Relaxed structures: P-3m1 SnS2(0001) on Fm-3m PbS(111)

8 cells of SnS2(0001) on 6 of PbS(111), with [11-20] along [1-21]; the film is strained by −0.7% and −0.7% in the plane and +0.8% along its normal. The learned potential PET-MAD placed the film on the substrate, for up to three pairs of terminations. DFT then relaxed up to 6 Å on each side of the interface, with the rest of the substrate held and the rest of the film rigid, and the same atoms of each slab alone.

The strained slab of P-3m1 SnS2(0001) alone (64 S and 32 Sn atoms), relaxed in r2SCAN+rVV10:
96
Lattice="0 7.2804 0 -12.6099 0 0 0 0 34.56" pbc="T T F"
S -12.425 1.295 6.861
S -6.121 1.296 6.862
S -9.275 3.115 6.863
S -2.968 3.115 6.863
S -12.427 4.935 6.862
S -6.121 4.936 6.862
S -9.274 6.755 6.863
S -2.968 6.755 6.863
Sn -8.222 1.295 8.334
Sn -1.915 1.295 8.334
Sn -11.375 3.116 8.334
Sn -5.07 3.117 8.334
Sn -8.222 4.936 8.334
Sn -1.916 4.936 8.335
Sn -11.374 6.756 8.334
Sn -5.069 6.756 8.334
S -10.324 1.296 9.806
S -4.019 1.296 9.804
S -7.171 3.116 9.806
S -0.868 3.116 9.807
S -10.324 4.935 9.807
S -4.021 4.936 9.806
S -7.172 6.756 9.806
S -0.866 6.755 9.807
S -12.428 1.294 12.817
S -6.123 1.294 12.817
S -9.276 3.114 12.817
S -2.971 3.114 12.817
S -12.428 4.934 12.817
S -6.123 4.934 12.817
S -9.276 6.754 12.817
S -2.971 6.754 12.817
Sn -8.226 1.295 14.291
Sn -1.921 1.295 14.291
Sn -11.379 3.115 14.291
Sn -5.074 3.115 14.291
Sn -8.226 4.935 14.291
Sn -1.921 4.935 14.291
Sn -11.379 6.755 14.291
Sn -5.074 6.755 14.291
S -10.33 1.294 15.763
S -4.025 1.294 15.763
S -7.178 3.115 15.763
S -0.873 3.115 15.763
S -10.33 4.935 15.763
S -4.025 4.935 15.763
S -7.178 6.755 15.763
S -0.873 6.755 15.763
S -12.428 1.294 18.793
S -6.123 1.294 18.793
S -9.276 3.114 18.793
S -2.971 3.114 18.793
S -12.428 4.934 18.793
S -6.123 4.934 18.793
S -9.276 6.754 18.793
S -2.971 6.754 18.793
Sn -8.226 1.295 20.266
Sn -1.921 1.295 20.266
Sn -11.379 3.115 20.266
Sn -5.074 3.115 20.266
Sn -8.226 4.935 20.266
Sn -1.921 4.935 20.266
Sn -11.379 6.755 20.266
Sn -5.074 6.755 20.266
S -10.33 1.294 21.739
S -4.025 1.294 21.739
S -7.178 3.115 21.739
S -0.873 3.115 21.739
S -10.33 4.935 21.739
S -4.025 4.935 21.739
S -7.178 6.755 21.739
S -0.873 6.755 21.739
S -12.429 1.301 24.753
S -6.124 1.301 24.753
S -9.276 3.121 24.753
S -2.971 3.121 24.753
S -12.429 4.941 24.753
S -6.124 4.941 24.753
S -9.276 6.761 24.753
S -2.971 6.761 24.753
Sn -8.224 1.302 26.226
Sn -1.919 1.302 26.226
Sn -11.377 3.123 26.226
Sn -5.072 3.123 26.226
Sn -8.224 4.942 26.226
Sn -1.919 4.942 26.226
Sn -11.377 6.763 26.226
Sn -5.072 6.763 26.226
S -10.328 1.302 27.699
S -4.022 1.302 27.699
S -7.175 3.122 27.699
S -0.87 3.122 27.699
S -10.328 4.942 27.699
S -4.022 4.942 27.699
S -7.175 6.762 27.699
S -0.87 6.762 27.699
